Relaxed surfaces of Zr9Mo4Co (P63/mmc)

Miller indices refer to the conventional cell with roughly a = 8.8 Å, c = 8.4 Å. A slab's termination, or an adsorbate's site, needn't be the most stable one. Unless it was free, the lattice is the bulk crystal's, which may come from another functional.

A (10-10) slab (4 Co, 16 Mo and 36 Zr atoms), relaxed in r2SCAN with the first 23 atoms held:
56
Lattice="8.3816 0 0 0 8.8035 0 0 0 29.8287" pbc="T T F"
Zr 6.286 0 12.284
Mo 6.286 2.952 12.473
Mo 6.286 5.852 12.473
Zr 0.494 1.744 13.17
Zr 3.697 1.744 13.17
Zr 0.494 7.059 13.17
Zr 3.697 7.059 13.17
Mo 2.095 4.402 13.31
Co 2.095 0 14.177
Zr 4.685 4.402 14.705
Zr 7.888 4.402 14.705
Zr 6.286 1.64 15.124
Zr 6.286 7.164 15.124
Zr 2.095 2.762 15.772
Zr 2.095 6.041 15.772
Zr 0.494 0 16.192
Zr 3.697 0 16.192
Co 6.286 4.402 16.719
Mo 6.286 0 17.586
Zr 4.685 2.657 17.726
Zr 7.888 2.657 17.726
Zr 4.685 6.146 17.726
Zr 7.888 6.146 17.726
Zr 6.286 2.772 7.736
Zr 6.286 6.031 7.736
Zr 2.095 1.675 8.373
Zr 2.095 7.128 8.373
Zr 0.45 4.402 8.659
Zr 3.741 4.402 8.659
Co 6.286 0 9.065
Mo 6.286 4.402 9.983
Zr 4.685 1.701 10.104
Zr 7.888 1.701 10.104
Zr 4.685 7.103 10.104
Zr 7.888 7.103 10.104
Mo 2.095 2.954 10.77
Mo 2.095 5.85 10.77
Zr 2.095 0 11.04
Mo 0.001 4.402 11.667
Mo 4.19 4.402 11.667
Mo 2.095 1.473 18.368
Mo 2.095 7.331 18.368
Zr 2.095 4.402 18.667
Mo 4.193 0 19.19
Mo 8.379 0 19.19
Zr 6.286 4.402 19.94
Mo 6.286 1.498 20.089
Mo 6.286 7.306 20.089
Mo 2.095 0 20.807
Zr 0.521 2.606 20.758
Zr 3.67 2.606 20.758
Zr 0.521 6.197 20.758
Zr 3.67 6.197 20.758
Co 2.095 4.402 21.53
Zr 4.742 0 22.003
Zr 7.83 0 22.003

A (10-10) slab (8 Co, 32 Mo and 72 Zr atoms), relaxed in r2SCAN with the first 50 atoms held:
112
Lattice="8.3816 0 0 0 17.607 0 0 0 30.2481" pbc="T T F"
Mo 0 4.402 12.055
Mo 4.191 4.402 12.055
Mo 0 13.205 12.055
Mo 4.191 13.205 12.055
Zr 6.286 0 12.703
Zr 6.286 8.804 12.703
Mo 6.286 2.952 12.893
Mo 6.286 5.852 12.893
Mo 6.286 11.755 12.893
Mo 6.286 14.655 12.893
Zr 0.494 1.744 13.59
Zr 3.697 1.744 13.59
Zr 0.494 7.059 13.59
Zr 3.697 7.059 13.59
Zr 0.494 10.548 13.59
Zr 3.697 10.548 13.59
Zr 0.494 15.863 13.59
Zr 3.697 15.863 13.59
Mo 2.095 4.402 13.73
Mo 2.095 13.205 13.73
Co 2.095 0 14.597
Co 2.095 8.804 14.597
Zr 4.685 4.402 15.124
Zr 7.888 4.402 15.124
Zr 4.685 13.205 15.124
Zr 7.888 13.205 15.124
Zr 6.286 1.64 15.544
Zr 6.286 7.164 15.544
Zr 6.286 10.443 15.544
Zr 6.286 15.967 15.544
Zr 2.095 2.762 16.192
Zr 2.095 6.041 16.192
Zr 2.095 11.566 16.192
Zr 2.095 14.845 16.192
Zr 0.494 0 16.611
Zr 3.697 0 16.611
Zr 0.494 8.804 16.611
Zr 3.697 8.804 16.611
Co 6.286 4.402 17.138
Co 6.286 13.205 17.138
Mo 6.286 0 18.005
Mo 6.286 8.804 18.005
Zr 4.685 2.657 18.145
Zr 7.888 2.657 18.145
Zr 4.685 6.146 18.145
Zr 7.888 6.146 18.145
Zr 4.685 11.461 18.145
Zr 7.888 11.461 18.145
Zr 4.685 14.95 18.145
Zr 7.888 14.95 18.145
Zr 4.722 0 7.741
Zr 7.85 0 7.741
Zr 6.286 2.811 8.045
Zr 6.286 14.796 8.045
Zr 6.286 6.099 8.137
Zr 6.286 11.508 8.137
Zr 2.095 1.639 8.725
Zr 2.095 15.968 8.725
Zr 2.095 7.149 8.784
Zr 2.095 10.458 8.784
Zr 0.459 4.429 9.048
Zr 3.732 4.429 9.048
Zr 0.459 13.178 9.048
Zr 3.732 13.178 9.048
Co 6.286 0 9.509
Co 6.286 8.804 9.469
Mo 6.286 4.418 10.355
Mo 6.286 13.189 10.355
Zr 4.68 1.757 10.534
Zr 7.892 1.757 10.534
Zr 4.681 7.109 10.52
Zr 7.892 7.109 10.52
Zr 4.681 10.498 10.52
Zr 7.892 10.498 10.52
Zr 4.68 15.85 10.534
Zr 7.892 15.85 10.534
Mo 2.095 2.962 11.189
Mo 2.095 5.853 11.177
Mo 2.095 11.754 11.177
Mo 2.095 14.645 11.189
Zr 2.095 0 11.441
Zr 2.095 8.804 11.462
Mo 2.095 1.487 18.779
Mo 2.095 7.354 18.76
Mo 2.095 10.253 18.76
Mo 2.095 16.12 18.779
Zr 2.095 4.471 19.117
Zr 2.095 13.136 19.117
Mo 4.193 0 19.601
Mo 8.38 0 19.601
Mo 4.222 8.804 19.678
Mo 8.351 8.804 19.678
Zr 6.286 4.509 20.338
Zr 6.286 13.098 20.338
Mo 6.286 1.509 20.491
Mo 6.286 7.351 20.455
Mo 6.286 10.256 20.455
Mo 6.286 16.098 20.491
Mo 2.095 8.804 21.132
Mo 2.095 0 21.195
Zr 0.507 2.629 21.166
Zr 3.684 2.629 21.166
Zr 0.495 6.287 21.22
Zr 3.696 6.287 21.22
Zr 0.495 11.32 21.22
Zr 3.696 11.32 21.22
Zr 0.507 14.978 21.166
Zr 3.684 14.978 21.166
Co 2.095 4.486 21.799
Co 2.095 13.121 21.799
Zr 4.739 0 22.391
Zr 7.834 0 22.391

A (0001) slab (8 Co, 32 Mo and 72 Zr atoms), relaxed in r2SCAN:
112
Lattice="8.8035 0 0 0 15.2481 0 0 0 31.7633" pbc="T T F"
Mo 0 15.243 7.832
Zr 2.612 1.558 8.082
Zr 6.191 1.558 8.082
Zr 4.402 4.825 8.112
Zr 1.967 9.022 8.115
Zr 6.836 9.022 8.115
Zr 0 12.176 8.092
Co 4.402 2.636 9.335
Co 0 10.053 9.286
Zr 1.697 4.179 9.546
Zr 7.106 4.179 9.546
Zr 2.728 11.675 9.541
Zr 6.076 11.675 9.541
Zr 4.402 14.677 9.468
Mo 0 1.671 9.623
Zr 0 7.042 9.572
Mo 1.454 14.384 9.609
Mo 7.35 14.384 9.609
Mo 2.951 6.799 9.668
Mo 5.852 6.799 9.668
Mo 4.402 9.275 9.656
Zr 2.669 1.545 11.181
Zr 6.135 1.545 11.181
Zr 4.402 4.566 11.199
Zr 1.735 9.154 11.195
Zr 7.068 9.154 11.195
Zr 0 12.143 11.185
Mo 4.402 7.622 11.805
Mo 0 15.243 11.766
Zr 0 3.112 12.143
Zr 2.698 13.693 12.121
Zr 6.106 13.693 12.121
Zr 1.719 6.077 12.179
Zr 7.084 6.077 12.179
Zr 4.402 10.713 12.168
Zr 4.402 0.64 13.782
Mo 1.466 0.843 13.767
Mo 7.338 0.843 13.767
Zr 2.758 3.496 13.791
Zr 6.045 3.496 13.791
Co 0 5.075 13.808
Mo 4.402 5.948 13.811
Zr 0 8.267 13.802
Mo 2.944 8.469 13.81
Mo 5.859 8.469 13.81
Zr 1.647 11.107 13.784
Zr 7.156 11.107 13.784
Co 4.402 12.714 13.775
Mo 0 13.552 13.766
Zr 0 3.059 15.378
Zr 1.752 6.099 15.402
Zr 7.052 6.099 15.402
Zr 4.402 10.689 15.397
Zr 2.652 13.711 15.371
Zr 6.152 13.711 15.371
Mo 0 15.244 15.836
Mo 4.402 7.628 15.928
Zr 2.65 1.525 16.361
Zr 6.153 1.525 16.361
Zr 4.402 4.565 16.385
Zr 1.75 9.162 16.392
Zr 7.053 9.162 16.392
Zr 0 12.183 16.366
Mo 0 1.677 17.952
Co 4.402 2.549 17.956
Zr 1.644 4.128 17.972
Zr 7.16 4.128 17.972
Mo 2.936 6.781 17.996
Mo 5.868 6.781 17.996
Zr 0 6.984 17.981
Mo 4.402 9.321 17.997
Co 0 10.158 17.988
Zr 2.755 11.765 17.979
Zr 6.049 11.765 17.979
Mo 1.457 14.403 17.953
Mo 7.346 14.403 17.953
Zr 4.402 14.605 17.962
Zr 2.683 1.547 19.584
Zr 6.121 1.547 19.584
Zr 4.402 4.512 19.621
Zr 1.704 9.18 19.642
Zr 7.1 9.18 19.642
Zr 0 12.159 19.595
Mo 0 0.002 19.958
Mo 4.402 7.629 19.997
Zr 0 3.058 20.564
Zr 1.733 6.079 20.582
Zr 7.071 6.079 20.582
Zr 4.402 10.729 20.578
Zr 2.666 13.718 20.569
Zr 6.137 13.718 20.569
Mo 1.45 0.825 22.096
Mo 7.353 0.825 22.096
Mo 4.402 5.953 22.14
Mo 0 13.597 22.107
Zr 4.402 0.583 22.191
Zr 2.705 3.445 22.217
Zr 6.099 3.445 22.217
Mo 2.948 8.488 22.155
Mo 5.856 8.488 22.155
Zr 1.674 11.197 22.222
Zr 7.129 11.197 22.222
Zr 0 8.195 22.295
Co 0 4.988 22.428
Co 4.402 12.819 22.478
Zr 2.435 13.851 23.648
Zr 6.369 13.851 23.648
Zr 0 2.799 23.652
Zr 1.79 6.066 23.682
Zr 7.014 6.066 23.682
Zr 4.402 10.696 23.671
Mo 4.402 7.629 23.932

A (10-11) slab (8 Co, 32 Mo and 72 Zr atoms), relaxed in r2SCAN:
112
Lattice="12.1554 0 0 5.7795 16.412 0 0 0 26.2798" pbc="T T F"
Mo 0.179 0.069 7.723
Zr 4.252 1.646 7.86
Zr 13.214 9.87 7.912
Zr 12.333 4.886 8.437
Zr 9.225 12.938 8.427
Mo 1.337 2.093 8.522
Mo 8.19 15.781 8.519
Mo 11.324 7.587 8.584
Mo 10.311 10.283 8.568
Zr 7.336 1.136 8.744
Zr 6.158 4.106 8.747
Zr 4.151 9.346 8.784
Zr 15.169 12.321 8.779
Zr 10.631 2.226 8.98
Zr 9.321 5.46 8.989
Zr 7.409 10.467 8.974
Zr 6.173 13.745 8.971
Zr 15.667 15.527 9.439
Zr 3.139 4.109 9.488
Zr 6.577 7.276 9.523
Zr 14.055 7.323 9.524
Zr 12.144 12.322 9.509
Zr 10.894 15.505 9.478
Co 4.305 6.401 9.737
Co 13.296 14.611 9.777
Mo 9.194 8.293 10.152
Mo 0.299 0.119 10.293
Mo 2.834 1.109 10.435
Mo 5.358 2.084 10.447
Mo 11.79 9.304 10.406
Mo 14.344 10.294 10.482
Co 10.366 4.032 10.697
Co 7.197 12.233 10.686
Zr 11.475 6.344 11.143
Zr 9.581 11.277 11.13
Zr 8.015 3.128 11.151
Zr 12.733 3.074 11.173
Zr 4.857 11.315 11.173
Zr 8.293 14.553 11.159
Zr 5.388 4.986 11.645
Zr 13.128 16.381 11.642
Zr 4.171 8.172 11.667
Zr 14.383 13.196 11.663
Zr 10.342 1.078 11.935
Zr 8.373 6.236 11.91
Zr 7.213 9.267 11.89
Zr 5.181 14.392 11.92
Zr 2.302 5.626 12.18
Zr 11.296 13.83 12.163
Mo 4.332 0.139 12.351
Mo 3.276 2.834 12.358
Mo 13.305 8.343 12.368
Mo 12.273 11.026 12.362
Zr 1.241 0.49 12.982
Zr 10.266 8.704 12.966
Mo 5.76 2.245 13.125
Mo 14.766 10.451 13.155
Zr 10.261 3.993 13.314
Zr 7.13 12.206 13.298
Mo 8.253 1.671 13.918
Mo 7.221 4.353 13.912
Mo 5.095 9.862 13.922
Mo 16.194 12.557 13.929
Zr 6.069 7.071 14.1
Zr 15.01 15.279 14.117
Zr 10.184 11.619 14.345
Zr 13.314 3.43 14.39
Zr 12.153 6.461 14.369
Zr 8.969 14.717 14.36
Zr 4.2 4.524 14.613
Zr 2.983 7.711 14.635
Zr 13.178 12.728 14.637
Zr 11.923 15.913 14.617
Zr 3.514 1.381 15.107
Zr 10.945 1.42 15.15
Zr 9.052 6.353 15.136
Zr 7.794 9.622 15.106
Zr 12.511 9.568 15.129
Zr 5.857 14.555 15.12
Co 1.174 0.463 15.594
Co 10.161 8.664 15.583
Mo 6.183 2.403 15.798
Mo 15.169 10.613 15.833
Mo 5.537 11.588 15.845
Mo 8.737 3.393 15.874
Mo 8.072 12.577 15.987
Mo 11.332 4.404 16.128
Co 4.066 6.296 16.542
Co 13.01 14.498 16.503
Zr 8.382 0.375 16.771
Zr 6.471 5.373 16.755
Zr 13.95 5.421 16.757
Zr 5.232 8.588 16.792
Zr 10.639 13.581 16.841
Zr 15.412 13.604 16.802
Zr 0.962 2.23 17.306
Zr 11.205 7.236 17.291
Zr 9.896 10.47 17.3
Zr 7.977 15.364 17.309
Zr 5.357 0.375 17.501
Zr 4.22 3.35 17.496
Zr 14.368 8.591 17.533
Zr 13.19 11.56 17.536
Mo 10.215 2.414 17.712
Mo 9.202 5.109 17.696
Zr 8.193 7.81 17.843
Mo 7.034 10.604 17.758
Mo 5.96 13.327 17.761
Zr 17.081 16.171 17.853
Zr 7.312 2.827 18.367
Zr 4.119 11.051 18.419
Mo 8.192 12.628 18.557

A (11-20) slab (6 Co, 24 Mo and 54 Zr atoms), relaxed in r2SCAN with the first 36 atoms held:
84
Lattice="8.3816 0 0 0 15.2481 0 0 0 28.2053" pbc="T T F"
Mo 6.286 0.837 11.902
Mo 2.095 14.411 11.902
Zr 2.095 4.136 12.092
Zr 6.286 11.112 12.092
Zr 4.685 6.09 12.196
Zr 7.888 6.09 12.196
Zr 0.494 9.158 12.196
Zr 3.697 9.158 12.196
Zr 0.494 1.534 13.109
Zr 3.697 1.534 13.109
Zr 4.685 13.714 13.109
Zr 7.888 13.714 13.109
Zr 6.286 3.488 13.214
Zr 2.095 11.76 13.214
Mo 2.095 6.787 13.404
Mo 6.286 8.461 13.404
Zr 6.286 0.648 14.854
Co 2.095 2.541 14.854
Zr 0.494 4.555 14.854
Zr 3.697 4.555 14.854
Mo 6.286 5.95 14.854
Mo 0 7.624 14.854
Mo 4.191 7.624 14.854
Mo 2.095 9.298 14.854
Zr 4.685 10.693 14.854
Zr 7.888 10.693 14.854
Co 6.286 12.707 14.854
Zr 2.095 14.6 14.854
Mo 2.095 6.787 16.304
Mo 6.286 8.461 16.304
Zr 6.286 3.488 16.493
Zr 2.095 11.76 16.493
Zr 0.494 1.534 16.598
Zr 3.697 1.534 16.598
Zr 4.685 13.714 16.598
Zr 7.888 13.714 16.598
Mo 6.286 8.35 7.823
Zr 0.509 1.474 7.934
Zr 3.682 1.474 7.934
Zr 6.286 3.438 7.866
Zr 2.095 11.8 7.862
Zr 4.72 13.752 7.933
Zr 7.853 13.752 7.933
Zr 4.745 6.131 8.75
Zr 7.828 6.131 8.75
Zr 0.41 9.196 8.745
Zr 3.781 9.196 8.745
Zr 6.286 11.124 8.809
Zr 2.095 4.001 8.87
Mo 6.286 0.903 8.965
Mo 2.095 14.311 8.957
Co 2.095 10.084 10.315
Mo 2.095 1.651 10.428
Co 6.286 5.132 10.383
Mo 6.286 13.585 10.423
Zr 4.672 3.064 10.461
Zr 7.9 3.064 10.461
Zr 2.095 6.984 10.494
Zr 6.286 8.285 10.478
Zr 0.482 12.171 10.463
Zr 3.709 12.171 10.463
Mo 0 15.237 10.485
Mo 4.191 15.237 10.485
Zr 4.663 6.076 17.492
Zr 7.91 6.076 17.492
Zr 0.475 9.174 17.503
Zr 3.716 9.174 17.503
Zr 2.095 4.109 17.599
Zr 6.286 11.128 17.592
Mo 2.095 14.378 17.625
Mo 6.286 0.901 17.85
Co 6.286 4.994 19.037
Co 2.095 10.275 19.013
Mo 2.095 1.64 19.06
Zr 2.095 7.018 19.091
Zr 6.286 8.208 19.09
Mo 6.286 13.772 19.091
Mo 0.026 0.029 19.199
Mo 4.165 0.029 19.199
Zr 4.633 3.156 19.223
Zr 7.939 3.156 19.223
Zr 0.506 12.231 19.228
Zr 3.685 12.231 19.228
Mo 2.095 14.402 20.293

A (10-12) slab (6 Co, 24 Mo and 54 Zr atoms), relaxed in r2SCAN:
84
Lattice="8.8035 0 0 0 17.3999 0 0 0 25.8684" pbc="T T F"
Zr 0 17.331 7.557
Zr 4.402 2.354 7.933
Mo 1.445 2.242 8.036
Mo 7.359 2.242 8.036
Zr 2.668 4.962 8.215
Zr 6.135 4.962 8.215
Zr 0 6.788 8.283
Mo 4.402 10.384 8.381
Co 0 9.188 8.661
Zr 1.801 14.336 8.998
Zr 7.003 14.336 8.998
Zr 2.744 17.361 9.15
Zr 6.06 17.361 9.15
Mo 0 3.922 9.286
Zr 2.741 8.069 9.325
Zr 6.062 8.069 9.325
Mo 4.402 12.582 9.291
Zr 1.785 11.066 9.561
Zr 7.019 11.066 9.561
Co 0 15.907 9.636
Mo 4.402 15.176 10.26
Zr 0 1.115 10.412
Zr 2.643 2.875 10.524
Zr 6.161 2.875 10.524
Mo 1.459 5.748 10.641
Mo 7.344 5.748 10.641
Zr 4.402 5.584 10.768
Zr 0 8.503 10.951
Zr 4.402 10.187 11.171
Zr 0 13.146 11.304
Mo 2.95 13.014 11.482
Mo 5.854 13.014 11.482
Zr 1.721 15.855 11.762
Zr 7.082 15.855 11.762
Zr 4.402 0.265 11.896
Mo 0 3.592 11.998
Co 4.402 2.862 12.363
Zr 2.642 7.613 12.58
Zr 6.161 7.613 12.58
Zr 1.652 10.698 12.716
Zr 7.152 10.698 12.716
Mo 0 6.056 12.934
Mo 4.402 14.756 12.934
Zr 1.652 1.414 13.152
Zr 7.152 1.414 13.152
Zr 2.642 4.5 13.289
Zr 6.161 4.5 13.289
Co 4.402 9.25 13.506
Mo 0 8.52 13.871
Zr 4.402 11.847 13.973
Zr 1.721 13.658 14.107
Zr 7.082 13.658 14.107
Mo 2.95 16.499 14.387
Mo 5.854 16.499 14.387
Zr 0 16.367 14.565
Zr 4.402 1.925 14.697
Zr 0 3.609 14.917
Zr 4.402 6.529 15.1
Mo 1.459 6.365 15.228
Mo 7.344 6.365 15.228
Zr 2.643 9.237 15.345
Zr 6.161 9.237 15.345
Zr 0 10.997 15.456
Mo 4.402 14.337 15.609
Co 0 13.605 16.232
Zr 1.785 1.047 16.308
Zr 7.019 1.047 16.308
Zr 2.741 4.044 16.543
Zr 6.062 4.044 16.543
Mo 0 8.19 16.582
Mo 4.402 16.93 16.577
Zr 2.744 12.151 16.718
Zr 6.06 12.151 16.718
Zr 1.801 15.176 16.87
Zr 7.003 15.176 16.87
Co 0 2.925 17.208
Mo 4.402 1.729 17.487
Zr 0 5.324 17.586
Zr 2.668 7.151 17.654
Zr 6.135 7.151 17.654
Mo 1.445 9.87 17.832
Mo 7.359 9.87 17.832
Zr 4.402 9.758 17.935
Zr 0 12.182 18.311

A (10-13) slab (8 Co, 32 Mo and 72 Zr atoms), relaxed in r2SCAN with the first 49 atoms held:
112
Lattice="8.8035 0 0 4.4018 24.3596 0 0 0 26.6775" pbc="T T F"
Zr 4.402 6.991 11.308
Zr 7.164 14.039 11.483
Zr 10.443 14.039 11.483
Zr 4.402 1.555 11.594
Mo 1.45 1.377 11.659
Mo 7.354 1.377 11.659
Zr 1.744 8.772 11.707
Zr 7.059 8.772 11.707
Mo 8.804 18.643 12.027
Zr 6.146 20.254 11.963
Zr 11.461 20.254 11.963
Zr 6.146 17.032 12.091
Zr 11.461 17.032 12.091
Zr 2.657 4.155 12.347
Zr 6.146 4.155 12.347
Mo 2.952 11.549 12.395
Mo 5.852 11.549 12.395
Zr 8.804 11.372 12.46
Zr 7.164 23.247 12.571
Zr 10.443 23.247 12.571
Zr 8.804 5.935 12.747
Zr 4.402 14.196 13.131
Co 4.402 21.75 13.12
Mo 8.804 2.884 13.339
Mo 4.402 9.192 13.259
Mo 8.804 20.936 13.418
Zr 8.804 15.932 13.547
Co 8.804 8.377 13.557
Zr 4.402 24.192 13.931
Zr 2.762 6.88 14.106
Zr 6.041 6.88 14.106
Zr 4.402 18.756 14.218
Zr 2.657 1.613 14.33
Zr 6.146 1.613 14.33
Mo 7.354 18.578 14.283
Mo 10.253 18.578 14.283
Zr 7.059 13.095 14.586
Zr 10.548 13.095 14.586
Zr 7.059 9.874 14.715
Zr 10.548 9.874 14.715
Mo 4.402 11.484 14.65
Mo 1.45 4.391 15.018
Mo 7.354 4.391 15.018
Zr 6.146 21.356 14.97
Zr 11.461 21.356 14.97
Zr 4.402 4.213 15.083
Zr 6.041 16.089 15.195
Zr 11.566 16.089 15.195
Zr 8.804 23.136 15.37
Zr 8.804 19.637 7.935
Mo 4.402 23.571 8.236
Co 8.804 22.158 8.259
Zr 4.402 6.238 8.371
Zr 6.093 21.25 8.86
Zr 11.514 21.25 8.86
Zr 8.804 8.712 9.084
Mo 2.96 8.529 9.201
Mo 5.844 8.529 9.201
Zr 6.391 16.002 9.171
Zr 11.217 16.002 9.171
Mo 8.804 1.319 9.449
Zr 2.617 3.068 9.403
Zr 6.187 3.068 9.403
Zr 7.03 24.123 9.502
Zr 10.577 24.123 9.502
Zr 7.059 11.262 9.814
Zr 10.548 11.262 9.814
Zr 4.402 18.47 9.781
Mo 7.272 18.698 9.905
Mo 10.335 18.698 9.905
Zr 1.655 6.074 9.97
Zr 7.149 6.074 9.97
Co 4.402 4.549 10.241
Zr 4.402 13.152 10.192
Zr 8.804 21.401 10.495
Co 4.402 15.599 10.63
Mo 8.804 3.708 10.736
Mo 4.402 10.018 10.705
Mo 8.804 16.324 10.701
Zr 4.402 23.038 10.964
Zr 8.804 7.059 15.693
Mo 8.804 2.058 15.938
Co 8.804 14.617 15.935
Mo 4.402 13.755 16.007
Mo 8.804 20.128 15.991
Zr 4.402 8.744 16.153
Co 4.402 1.218 16.436
Zr 8.804 17.063 16.468
Zr 6.058 24.051 16.706
Zr 11.549 24.051 16.706
Mo 2.915 11.418 16.884
Mo 5.889 11.418 16.884
Zr 8.804 11.633 16.902
Zr 6.131 18.878 16.873
Zr 11.476 18.878 16.873
Mo 8.804 4.428 17.241
Zr 2.624 5.98 17.177
Zr 6.18 5.98 17.177
Zr 2.62 2.693 17.277
Zr 6.183 2.693 17.277
Zr 7 14.242 17.515
Zr 10.607 14.242 17.515
Mo 7.358 21.61 17.491
Mo 10.249 21.61 17.491
Zr 4.402 21.451 17.601
Zr 1.653 8.817 17.791
Zr 7.15 8.817 17.791
Mo 4.402 12.947 18.264
Zr 8.804 23.886 18.312
Co 4.402 7.778 18.389
Mo 8.804 6.525 18.451
Zr 4.402 10.059 18.903
